Relaxed structures from a DFT study of the aqueous cleavage of the Si-O bond of Si(CH3)3-OSi(OH)3 (a cluster model of a silylated oxide or low-k film) by H3PO4 with H3O⁺; 3 further explicit waters, its parts already together

They can include metastable forms and fragments. Learned potentials proposed many of the starting structures.

The reactants' complex (3 C, 24 H, 12 O, 1 P and 2 Si atoms, charge +1, singlet), relaxed in B3LYP-D4 in a continuum of water:
42
pbc="F F F"
C 2.872 0.735 1.349
Si 2.671 -0.467 -0.055
C 3.031 -2.213 0.479
C 3.667 0.036 -1.542
O 1.022 -0.397 -0.505
Si -0.003 -1.442 -1.248
O -0.484 -2.653 -0.275
O 0.842 -2.082 -2.491
O -1.343 -0.633 -1.722
O 0.031 2.725 2.699
P -0.844 1.779 1.787
O -0.187 1.762 0.359
O -0.686 0.362 2.411
O -2.226 2.327 1.736
O -3.618 1.898 -0.362
O -3.696 -0.667 -0.384
O -2.15 -1.599 1.646
O -1.604 2.062 -2.016
H 3.917 0.722 1.699
H 2.223 0.468 2.198
H 2.631 1.764 1.038
H 2.874 -2.929 -0.343
H 2.389 -2.508 1.324
H 4.082 -2.296 0.803
H 3.514 -0.664 -2.379
H 3.384 1.046 -1.879
H 4.742 0.046 -1.296
H -1.078 -2.413 0.476
H 0.441 -2.782 -3.027
H -1.332 0.318 -1.987
H 0.975 2.49 2.763
H 0.3 0.93 0.071
H -1.301 -0.395 2.097
H -3.108 2.101 0.507
H -2.942 2.054 -1.098
H -3.772 0.885 -0.361
H -4.442 -1.142 -0.784
H -2.917 -0.794 -0.983
H -2.557 -2.101 2.37
H -2.884 -1.309 1.049
H -0.937 2.32 -1.349
H -1.497 2.659 -2.774

The products' complex (3 C, 24 H, 12 O, 1 P and 2 Si atoms, charge +1, singlet), relaxed in B3LYP-D4 in a continuum of water:
42
pbc="F F F"
C -2.499 -2.089 -1.035
Si -1.832 -0.478 -0.394
C -1.895 0.875 -1.664
C -2.619 0.01 1.215
O 1.535 2.662 3.64
Si 1.127 1.582 2.484
O 2.452 0.872 1.898
O 0.188 0.455 3.223
O 0.339 2.312 1.237
O 0.88 -2.369 -1.657
P 1.001 -1.688 -0.252
O 2.294 -0.939 -0.074
O 0.825 -2.891 0.712
O -0.175 -0.697 -0.05
O 2.651 0.804 -1.952
O 1.301 2.814 -1.265
O 0.342 -2.285 3.121
O 1.236 -0.652 -3.655
H -2.025 -2.373 -1.988
H -2.337 -2.903 -0.31
H -3.584 -1.998 -1.207
H -2.936 1.063 -1.975
H -1.484 1.813 -1.26
H -1.314 0.599 -2.56
H -3.704 0.147 1.074
H -2.201 0.955 1.592
H -2.467 -0.768 1.979
H 1.013 -1.762 -2.445
H -0.705 0.691 3.519
H -0.542 2.694 1.374
H -0.532 -2.609 3.392
H 0.397 -0.253 -3.943
H 0.621 -2.652 1.703
H 2.087 1.645 -1.677
H 2.008 3.469 3.386
H 2.595 0.147 -1.175
H 0.524 2.899 -1.84
H 0.938 2.645 -0.36
H 0.284 -1.3 3.174
H 2.391 0.196 1.174
H 1.661 -0.986 -4.462
H 2.158 0.344 -2.697
